Relaxed surfaces of Co2AsO5 (I41/amd)

Miller indices refer to the conventional cell with roughly a = 5.5 Å, c = 12.2 Å. A slab's termination, or an adsorbate's site, needn't be the most stable one. Unless it was free, the lattice is the bulk crystal's, which may come from another functional.

A (001) slab (4 As, 8 Co and 20 O atoms, net moment 0.9 μB), relaxed in r2SCAN with the first 10 atoms held:
32
Lattice="5.5161 0 0 0 5.5161 0 0 0 26.2439" pbc="T T F"
As 2.758 1.379 11.594
O 0 4.137 11.594
O 1.327 1.379 12.472
O 4.189 1.379 12.472
Co 0 0 13.122
Co 0 2.758 13.122
O 1.327 4.137 13.772
O 4.189 4.137 13.772
O 0 1.379 14.65
As 2.758 4.137 14.65
O 1.329 1.351 7.389
O 4.187 1.351 7.389
Co 2.758 0.292 7.707
As 0 1.495 8.424
O 2.758 4.382 8.643
O 0 3.052 9.094
O 0 0.261 9.567
Co 1.34 4.183 10.143
Co 4.176 4.183 10.143
O 2.758 2.662 10.512
O 2.758 5.33 10.946
O 2.758 2.572 15.298
O 2.758 5.42 15.731
Co 1.34 1.425 16.101
Co 4.176 1.425 16.101
O 0 3.019 16.677
O 0 0.294 17.149
O 2.758 1.624 17.601
As 0 4.253 17.82
Co 2.758 3.05 18.537
O 1.329 4.109 18.854
O 4.187 4.109 18.854

A (211) slab (10 As, 20 Co and 50 O atoms, net moment 2.3 μB), relaxed in r2SCAN with the first 29 atoms held:
80
Lattice="7.2505 0 0 0.9555 10.6072 0 0 0 27.1536" pbc="T T F"
As 6.393 9.531 11.461
O 0.999 1.973 11.657
O 2.572 7.954 11.846
O 5.68 2.681 11.937
O 6.198 7.927 11.915
O 4.866 5.757 12.065
Co 4.103 3.869 12.368
O 3.34 1.982 12.67
O 2.526 5.058 12.798
O 2.964 10.419 12.821
O 6.589 10.392 12.889
O 7.207 5.766 13.078
As 2.768 8.814 13.275
Co 1.527 1.623 13.577
Co 5.152 1.623 13.577
Co 5.63 6.927 13.577
As 1.241 5.04 13.879
O 4.053 8.088 14.076
O 1.045 3.435 14.333
O 4.671 3.462 14.264
O 1.484 8.796 14.355
O 6.965 1.265 14.484
Co 7.157 9.985 14.786
O 6.393 8.097 15.088
O 4.624 0.566 15.216
O 5.062 5.927 15.239
O 1.437 5.9 15.307
O 2.055 1.274 15.496
As 4.866 4.322 15.693
O 4.857 8.034 7.466
O 4.5 3.231 7.776
O 3.463 5.538 7.904
O 6.223 10.504 8.077
O 1.602 3.82 8.277
As 4.582 6.684 8.417
Co 4.967 1.607 8.518
Co 4.529 9.571 8.658
As 3.207 3.706 8.812
Co 8.04 10.563 8.808
Co 0.605 5.306 8.861
O 2.549 9.726 8.911
O 6.03 6.004 9.019
O 6.66 1.853 9.44
O 3.262 1.949 9.456
O 3.895 7.415 9.815
O 1.21 6.654 10.024
Co 2.038 8.269 9.99
O 3.478 4.379 10.364
O 7.74 9.554 10.436
O 7.286 4.332 10.542
O 5.052 10.14 10.599
As 6.983 2.724 10.889
Co 2.777 1.019 11.116
Co 6.544 6.088 11.109
Co 3.139 6.151 11.196
Co 0.776 7.737 15.907
Co 0.331 2.27 15.977
Co 4.586 7.723 16.043
As 3.339 0.566 16.315
O 6.236 3.712 16.509
O 7.88 9.63 16.646
O 3.509 4.298 16.715
O 4.091 9.529 16.657
O 2.614 7.331 16.92
Co 1.834 5.46 17.199
O 7.427 6.6 17.401
O 3.449 1.339 17.791
O 7.139 1.483 17.755
O 4.952 7.42 18.074
Co 3.237 8.523 18.11
As 8.007 10.432 18.146
O 1.391 3.821 18.199
Co 3.262 3.151 18.284
Co 6.609 3.715 18.51
As 6.446 6.917 18.769
O 2.214 9.844 18.842
O 4.884 3.325 18.912
O 6.679 10.136 19.133
O 6.418 5.386 19.472
O 7.105 8.062 19.799

A (112) slab (8 As, 16 Co and 40 O atoms), relaxed in r2SCAN with the first 26 atoms held:
64
Lattice="7.2505 0 0 0 7.801 0 0 0 27.172" pbc="T T F"
O 7.2 0.037 11.561
O 3.575 3.864 11.561
O 2.29 0.975 11.942
Co 0.478 1.95 11.942
Co 4.103 1.95 11.942
O 5.916 2.925 11.942
As 2.29 4.876 11.942
As 5.916 6.826 11.942
O 4.631 0.037 12.323
O 1.006 3.864 12.323
O 6.111 5.814 13.267
O 2.486 5.887 13.267
Co 3.054 0 13.586
Co 6.679 3.901 13.586
O 3.621 1.914 13.905
O 7.247 1.987 13.905
O 5.102 3.937 14.849
O 1.477 7.764 14.849
As 0.192 0.975 15.23
As 3.817 2.925 15.23
O 0.192 4.876 15.23
Co 2.005 5.851 15.23
Co 5.63 5.851 15.23
O 3.817 6.826 15.23
O 2.533 3.937 15.611
O 6.158 7.764 15.611
O 3.867 1.974 7.161
O 0.318 2.076 7.246
Co 0.148 0.414 8.077
O 4.127 5.539 8.334
O 5.504 0.05 8.358
O 0.502 6.427 8.389
As 4.121 1.107 8.49
As 0.568 3.051 8.596
O 1.94 3.956 8.621
Co 5.865 5.907 8.646
Co 2.432 5.815 8.673
O 2.764 0.06 8.906
O 6.411 3.969 8.934
O 0.619 1.826 9.836
O 4.398 1.978 9.952
Co 1.668 0.131 10.518
Co 5.252 3.744 10.499
O 5.661 5.769 10.64
O 2.108 5.961 10.642
O 4.072 1.868 16.532
O 0.374 2.06 16.53
Co 0.814 4.031 16.654
Co 4.481 7.645 16.673
O 5.335 5.879 17.22
O 1.864 5.726 17.336
O 3.322 0.069 18.238
O 6.969 3.961 18.266
Co 0.051 1.915 18.5
Co 3.868 2.007 18.526
O 0.543 0.056 18.551
As 1.914 6.952 18.576
As 5.612 5.008 18.682
O 5.606 1.639 18.838
O 1.981 2.527 18.783
O 4.229 3.951 18.813
Co 2.334 4.315 19.095
O 2.164 5.976 19.926
O 5.866 5.874 20.011

A (103) slab (8 As, 16 Co and 40 O atoms, net moment 3.3 μB), relaxed in r2SCAN with the first 27 atoms held:
64
Lattice="5.5161 0 0 -2.7581 10.2868 0 0 0 27.7845" pbc="T T F"
As 1.379 0.102 11.844
O -0.052 3.615 11.957
O 2.81 3.615 11.957
O -1.379 8.717 11.988
Co 4.137 2.119 12.254
Co 0 7.263 12.254
Co 2.758 7.263 12.254
O 1.379 5.809 12.519
O -0.052 0.624 12.55
O 2.81 0.624 12.55
As 1.379 4.137 12.663
O 1.379 8.171 13.483
O -1.379 6.582 13.565
Co 1.379 10.188 13.892
O 1.379 3.507 14.22
O 4.137 1.918 14.302
As -1.379 5.952 15.121
O 0.052 9.465 15.234
O 2.706 9.465 15.234
O 4.137 4.28 15.265
Co 0 2.826 15.531
Co 2.758 2.826 15.531
Co 1.379 7.969 15.531
O 1.379 1.372 15.797
O 0.052 6.474 15.828
O 2.706 6.474 15.828
As -1.379 9.986 15.941
O 1.379 4.592 6.903
O 1.379 0.86 7.871
As 1.379 4.535 8.508
O -0.023 7.902 8.61
O 2.781 7.902 8.61
Co 0.096 1.46 8.995
Co 2.662 1.46 8.995
O 1.379 10.255 8.977
O 1.379 2.928 9.248
Co -1.379 6.76 9.194
O -0.032 5.152 9.304
O 2.79 5.152 9.304
As 1.379 8.546 9.282
O 4.137 2.347 9.822
O 1.379 0.544 10.249
Co 4.137 4.309 10.495
O 1.379 8.102 10.93
O -1.379 6.4 11.065
O 1.379 3.692 16.744
O 4.137 2.021 16.923
Co 1.379 5.774 17.28
O -1.379 9.682 17.612
O 1.379 7.708 17.844
As 4.137 1.525 18.517
Co 1.379 3.524 18.528
O 0.029 4.972 18.565
O 2.729 4.972 18.565
O -1.379 7.16 18.643
Co -0.043 8.542 18.76
Co 2.801 8.542 18.76
O 1.379 10.122 18.836
O 0.055 2.1 19.258
O 2.704 2.1 19.258
Co 1.379 0.662 19.371
As -1.379 5.561 19.362
O -1.379 9.305 20.014
O -1.379 5.446 20.965

A (102) slab (10 As, 20 Co and 50 O atoms, net moment 0.6 μB), relaxed in r2SCAN with the first 26 atoms held:
80
Lattice="5.5161 0 0 0 16.4662 0 0 0 24.2575" pbc="T T F"
O 4.137 12.364 10.478
O 1.379 4.061 10.555
O 2.81 6.323 10.67
O 5.464 6.323 10.67
Co 0 2.689 11.105
Co 2.758 2.689 11.105
O 0.052 15.521 11.54
O 2.706 15.521 11.54
O 4.137 1.318 11.655
O 1.379 9.481 11.732
O 4.137 3.824 12.129
Co 4.137 5.882 12.129
O 4.137 7.94 12.129
As 4.137 12.057 12.129
Co 1.379 14.115 12.129
As 4.137 16.173 12.129
O 1.379 2.283 12.526
O 4.137 10.446 12.603
O 0.052 12.709 12.717
O 2.706 12.709 12.717
Co 0 9.075 13.152
Co 2.758 9.075 13.152
O 2.81 5.441 13.588
O 5.464 5.441 13.588
O 1.379 7.703 13.702
O 4.137 15.866 13.779
O 3.101 2.259 7.316
O 4.474 7.954 7.366
O 0.363 2.571 7.518
O 4.242 4.778 7.454
Co 5.111 6.359 7.587
O 1.432 12.726 7.663
As 4.217 15.673 7.79
As 4.361 3.141 7.975
Co 4.219 9.625 8.078
O 4.196 11.354 8.098
Co 1.635 1.395 8.24
O 1.239 5.988 8.387
O 4.195 14.028 8.459
O 2.638 16.234 8.464
O 5.482 16.437 8.773
Co 0.084 12.707 8.896
Co 2.768 12.712 8.901
O 2.792 9.025 9.388
O 5.489 9.083 9.499
O 4.204 3.138 9.663
O 1.426 11.393 9.814
O 1.402 13.924 9.945
Co 1.339 15.74 9.961
O 1.59 1.568 10.127
As 1.377 5.669 10.054
As 1.415 9.758 10.085
Co 4.139 7.837 10.305
Co 4.139 3.927 13.953
O 1.59 10.196 14.131
As 1.415 2.005 14.172
As 1.377 6.095 14.203
Co 1.339 12.491 14.296
O 1.402 14.306 14.313
O 1.426 0.371 14.443
O 4.204 8.626 14.594
O 5.489 2.681 14.758
O 2.792 2.739 14.87
Co 0.084 15.523 15.361
Co 2.768 15.518 15.357
O 5.482 11.793 15.484
O 2.638 11.996 15.793
O 4.195 14.203 15.798
O 1.239 5.776 15.871
Co 1.635 10.369 16.018
O 4.196 0.41 16.159
Co 4.219 2.139 16.18
As 4.361 8.623 16.282
As 4.217 12.557 16.467
O 1.432 15.504 16.594
Co 5.111 5.405 16.67
O 0.363 9.193 16.739
O 4.242 6.986 16.804
O 4.474 3.81 16.891
O 3.101 9.504 16.941

A (213) slab (10 As, 20 Co and 50 O atoms, net moment 1.2 μB), relaxed in r2SCAN with the first 41 atoms held:
80
Lattice="7.2505 0 0 2.0983 12.1547 0 0 0 27.1429" pbc="T T F"
O 5.72 4.622 11.231
O 2.095 4.692 11.25
O 6.729 10.753 11.31
Co 0.478 0.543 11.461
Co 4.103 0.543 11.461
Co 1.527 6.621 11.461
O 3.575 2.489 11.612
O 5.916 1.482 11.725
O 8.21 8.549 11.672
O 4.585 8.62 11.692
O 1.006 2.283 12.345
As 2.29 3.36 12.253
Co 5.152 10.376 12.516
O 7.2 6.314 12.687
As 5.916 5.237 12.78
O 2.29 7.115 13.308
O 5.72 12.132 13.341
O 7.247 0.048 13.361
O 4.631 6.108 13.42
Co 6.679 1.976 13.571
Co 4.103 8.054 13.571
Co 7.728 8.054 13.571
O 3.575 9.999 13.723
O 6.111 3.905 13.782
O 2.486 3.975 13.802
O 5.916 8.992 13.835
As 2.29 10.87 14.363
O 8.256 9.793 14.456
Co 3.054 5.731 14.627
O 5.102 1.67 14.798
As 3.817 0.593 14.89
O 7.443 2.47 15.418
O 2.533 1.464 15.53
O 3.621 7.487 15.451
O 7.247 7.558 15.471
Co 2.005 3.409 15.682
Co 5.63 3.409 15.682
Co 6.679 9.486 15.682
O 1.477 5.354 15.833
O 6.111 11.415 15.893
O 2.486 11.485 15.912
O 7.272 1.702 6.898
As 0.401 2.215 8.375
O 1.757 3.245 8.497
O 4.099 4.8 9.047
Co 7.421 7.527 8.979
O 7.788 9.345 9.085
O 4.116 9.524 9.126
O 6.385 3.14 9.176
O 7.777 5.742 9.227
Co 2.355 4.8 9.264
Co 5.862 5.152 9.335
O 0.706 0.899 9.484
O 5.534 7.211 9.459
Co 3.674 11.262 9.645
O 2.85 7.15 10.034
As 4.227 8.13 10.09
Co 5.287 2.833 10.666
As 8.004 9.877 10.666
O 2.1 10.866 10.77
O 4.455 11.856 11.175
O 3.763 4.238 15.963
O 6.078 5.297 16.145
Co 0.766 1.139 16.526
As 7.463 6.256 16.563
As 3.97 8.058 17.038
O 5.34 9.06 17.02
Co 4.661 4.961 17.434
O 5.532 3.236 17.687
O 2.651 8.86 17.658
O 7.661 10.602 17.84
Co 2.174 10.731 17.779
Co 5.766 11.262 17.848
O 6.994 0.97 17.993
O 4.226 6.632 17.958
O 4.02 11.32 18.049
O 4.214 0.941 18.099
O 7.565 6.561 18.14
As 5.558 1.779 18.677
O 5.748 2.071 20.247

A (114) slab (10 As, 20 Co and 50 O atoms, net moment 1 μB), relaxed in r2SCAN with the first 34 atoms held:
80
Lattice="7.801 0 0 3.9005 9.9102 0 0 0 27.4754" pbc="T T F"
Co 7.801 1.049 11.332
Co 9.751 6.004 11.332
O 1.914 1.478 11.821
O 3.864 6.376 11.866
As 4.876 7.714 11.934
O 8.776 7.714 11.934
O 5.814 4.039 12.046
O 3.864 9.052 12.001
Co 3.901 4.469 12.535
Co 9.751 9.424 12.535
O 1.987 4.898 13.024
As 2.925 1.223 13.136
O 6.826 1.223 13.136
O 7.838 9.796 13.069
O 3.937 2.561 13.203
O 5.887 7.459 13.249
Co 5.851 2.933 13.738
Co 7.801 7.888 13.738
O 9.715 8.318 14.227
O 7.764 3.305 14.272
O 4.876 4.643 14.339
As 8.776 4.643 14.339
O 7.764 5.981 14.406
O 1.914 0.968 14.452
Co 7.801 1.398 14.941
Co 5.851 6.353 14.941
O 5.887 1.828 15.43
O 3.937 6.725 15.475
O 6.826 8.063 15.542
As 10.726 8.063 15.542
O 3.937 9.401 15.609
O 1.987 4.388 15.654
Co 3.901 4.818 16.143
Co 5.851 9.773 16.143
O 9.943 7.762 6.904
O 5.815 0.979 8.056
O 3.691 5.633 8.068
Co 7.495 0.218 8.218
As 2.951 7.166 8.169
O 4.249 8.356 8.427
O 6.953 7.642 8.503
Co 6.001 8.989 9.02
O 1.19 0.714 9.291
O 3.837 2.33 9.34
Co 4.057 4.329 9.293
O 5.911 4.276 9.315
As 4.862 0.963 9.434
O 9.84 7.126 9.63
O 7.675 9.61 9.692
Co 2.003 2.494 10.092
Co 7.908 7.53 10.135
O 7.897 2.883 10.581
O 2.838 4.311 10.635
As 6.855 4.216 10.701
O 5.955 7.942 10.695
O 5.853 0.785 10.795
O 7.847 5.571 10.77
O 3.833 0.264 16.561
As 4.793 1.628 16.705
O 5.865 5.222 16.68
O 1.096 1.661 16.817
O 3.796 2.956 16.85
O 9.755 7.976 16.939
Co 1.772 3.402 17.338
Co 7.588 8.2 17.279
O 5.61 8.535 17.831
O 2.749 4.944 17.938
O 8 6.357 17.89
O 5.742 1.366 18.104
Co 7.64 1.848 18.167
O 7.777 3.749 18.153
As 6.737 5.189 18.16
Co 9.982 6.506 18.342
Co 9.884 9.347 18.769
O 8.273 8.811 18.867
O 7.743 0.219 19.171
O 3.26 7.737 19.26
As 4.812 8.644 19.343
O 5.825 5.329 19.48
O 5.636 8.507 20.707
